Relaxed structures: Y3Ag2Al7

The amount of Zr in Y3Ag2Al7 was varied, by putting it in place of one Y atom (20-fold site) in cells of 48 and 24 atoms. In each cell the atoms and the lattice relaxed.

Y3Ag2Al7 (R-3m), relaxed in r2SCAN+D3(BJ)+SOC:
{"group": "R-3m", "cell": {"a": 5.503, "c": 26.108}, "sites": [["Ag", "6c", 0, 0, 0.3356], ["Al", "3b", 0, 0, 0.5], ["Al", "18h", 0.0073, 0.5036, 0.9167], ["Y", "3a", 0, 0, 0], ["Y", "6c", 0, 0, 0.1424]]}

Y3Ag2Al7 (R-3m), relaxed in HSE06:
{"group": "R-3m", "cell": {"a": 5.549, "c": 26.271}, "sites": [["Ag", "6c", 0, 0, 0.3359], ["Al", "3b", 0, 0, 0.5], ["Al", "18h", 0.0082, 0.5041, 0.9164], ["Y", "3a", 0, 0, 0], ["Y", "6c", 0, 0, 0.1423]]}

Zr substituting for Y (20-fold site) in Y3Ag2Al7 (R-3m), 8.33% Zr, relaxed in r2SCAN:
{"group": "R-3m", "cell": {"a": 11.046, "c": 26.155}, "sites": [["Ag", "6c", 0, 0, 0.3355], ["Ag", "18h", 0.0055, 0.5028, 0.6646], ["Al", "3b", 0, 0, 0.5], ["Al", "9d", 0, 0.5, 0.5], ["Al", "18h", 0.0818, 0.1636, 0.7494], ["Al", "18h", 0.0853, 0.1706, 0.5838], ["Al", "36i", 0.0035, 0.2506, 0.0831], ["Y", "6c", 0, 0, 0.1413], ["Y", "9e", 0, 0.5, 0], ["Y", "18h", 0.0006, 0.5003, 0.8579], ["Zr", "3a", 0, 0, 0]]}

Zr substituting for Y (20-fold site) in Y3Ag2Al7 (R-3m), 8.33% Zr, relaxed in PBEsol:
{"group": "R-3m", "cell": {"a": 10.985, "c": 25.992}, "sites": [["Ag", "6c", 0, 0, 0.3356], ["Ag", "18h", 0.0055, 0.5028, 0.6645], ["Al", "3b", 0, 0, 0.5], ["Al", "9d", 0, 0.5, 0.5], ["Al", "18h", 0.0817, 0.1634, 0.7493], ["Al", "18h", 0.0854, 0.1708, 0.5838], ["Al", "36i", 0.0036, 0.2506, 0.0831], ["Y", "6c", 0, 0, 0.1415], ["Y", "9e", 0, 0.5, 0], ["Y", "18h", 0.0006, 0.5003, 0.8578], ["Zr", "3a", 0, 0, 0]]}

Zr substituting for Y (20-fold site) in Y3Ag2Al7 (R-3m), 8.33% Zr, relaxed in r2SCAN+D3(BJ)+SOC:
{"group": "R-3m", "cell": {"a": 10.98, "c": 26.02}, "sites": [["Ag", "6c", 0, 0, 0.3355], ["Ag", "18h", 0.0053, 0.5026, 0.6646], ["Al", "3b", 0, 0, 0.5], ["Al", "9d", 0, 0.5, 0.5], ["Al", "18h", 0.0818, 0.1636, 0.7494], ["Al", "18h", 0.0853, 0.1706, 0.5838], ["Al", "36i", 0.0034, 0.2506, 0.0831], ["Y", "6c", 0, 0, 0.1414], ["Y", "9e", 0, 0.5, 0], ["Y", "18h", 0.0005, 0.5003, 0.8578], ["Zr", "3a", 0, 0, 0]]}

Zr substituting for Y (20-fold site) in Y3Ag2Al7 (R-3m), 8.33% Zr, relaxed in HSE06:
{"group": "R-3m", "cell": {"a": 11.067, "c": 26.184}, "sites": [["Ag", "6c", 0, 0, 0.3358], ["Ag", "18h", 0.006, 0.503, 0.6643], ["Al", "3b", 0, 0, 0.5], ["Al", "9d", 0, 0.5, 0.5], ["Al", "18h", 0.0816, 0.1632, 0.7497], ["Al", "18h", 0.0855, 0.171, 0.5835], ["Al", "36i", 0.0039, 0.2508, 0.0834], ["Y", "6c", 0, 0, 0.141], ["Y", "9e", 0, 0.5, 0], ["Y", "18h", 0.0007, 0.5003, 0.858], ["Zr", "3a", 0, 0, 0]]}

Zr substituting for Y (20-fold site) in Y3Ag2Al7 (R-3m), 16.7% Zr, relaxed in r2SCAN:
{"group": "C2/m", "cell": {"a": 9.553, "b": 5.517, "c": 17.643, "beta": 100.42}, "sites": [["Ag", "4i", 0.1677, 0.5, 0.0029], ["Ag", "4i", 0.1678, 0, 0.5033], ["Al", "4i", 0.0374, 0.5, 0.1222], ["Al", "4i", 0.0385, 0, 0.626], ["Al", "4i", 0.2494, 0.5, 0.248], ["Al", "8j", 0.2063, 0.2447, 0.374], ["Al", "8j", 0.2076, 0.2551, 0.8778], ["Y", "2d", 0, 0.5, 0.5], ["Y", "4i", 0.07, 0, 0.2094], ["Y", "4i", 0.0718, 0.5, 0.7153], ["Zr", "2a", 0, 0, 0]]}

Zr substituting for Y (20-fold site) in Y3Ag2Al7 (R-3m), 16.7% Zr, relaxed in PBEsol:
{"group": "C2/m", "cell": {"a": 9.499, "b": 5.486, "c": 17.544, "beta": 100.42}, "sites": [["Ag", "4i", 0.1677, 0.5, 0.003], ["Ag", "4i", 0.1678, 0, 0.5033], ["Al", "4i", 0.0373, 0.5, 0.1223], ["Al", "4i", 0.0384, 0, 0.6259], ["Al", "4i", 0.2494, 0.5, 0.2481], ["Al", "8j", 0.2063, 0.2445, 0.3741], ["Al", "8j", 0.2076, 0.2553, 0.8777], ["Y", "2d", 0, 0.5, 0.5], ["Y", "4i", 0.0701, 0, 0.2098], ["Y", "4i", 0.0718, 0.5, 0.7153], ["Zr", "2a", 0, 0, 0]]}

Zr substituting for Y (20-fold site) in Y3Ag2Al7 (R-3m), 16.7% Zr, relaxed in r2SCAN+D3(BJ)+SOC:
{"group": "C2/m", "cell": {"a": 9.495, "b": 5.484, "c": 17.553, "beta": 100.41}, "sites": [["Ag", "4i", 0.1677, 0.5, 0.0029], ["Ag", "4i", 0.1677, 0, 0.5032], ["Al", "4i", 0.0375, 0.5, 0.1223], ["Al", "4i", 0.0386, 0, 0.626], ["Al", "4i", 0.2494, 0.5, 0.248], ["Al", "8j", 0.2064, 0.2448, 0.374], ["Al", "8j", 0.2076, 0.255, 0.8777], ["Y", "2d", 0, 0.5, 0.5], ["Y", "4i", 0.07, 0, 0.2095], ["Y", "4i", 0.0718, 0.5, 0.7153], ["Zr", "2a", 0, 0, 0]]}

Zr substituting for Y (20-fold site) in Y3Ag2Al7 (R-3m), 16.7% Zr, relaxed in HSE06:
{"group": "C2/m", "cell": {"a": 9.57, "b": 5.527, "c": 17.663, "beta": 100.43}, "sites": [["Ag", "4i", 0.1678, 0.5, 0.0033], ["Ag", "4i", 0.1679, 0, 0.5037], ["Al", "4i", 0.0372, 0.5, 0.1225], ["Al", "4i", 0.0384, 0, 0.6266], ["Al", "4i", 0.2493, 0.5, 0.2478], ["Al", "8j", 0.206, 0.2442, 0.3734], ["Al", "8j", 0.2074, 0.2556, 0.8775], ["Y", "2d", 0, 0.5, 0.5], ["Y", "4i", 0.0698, 0, 0.209], ["Y", "4i", 0.0718, 0.5, 0.7151], ["Zr", "2a", 0, 0, 0]]}
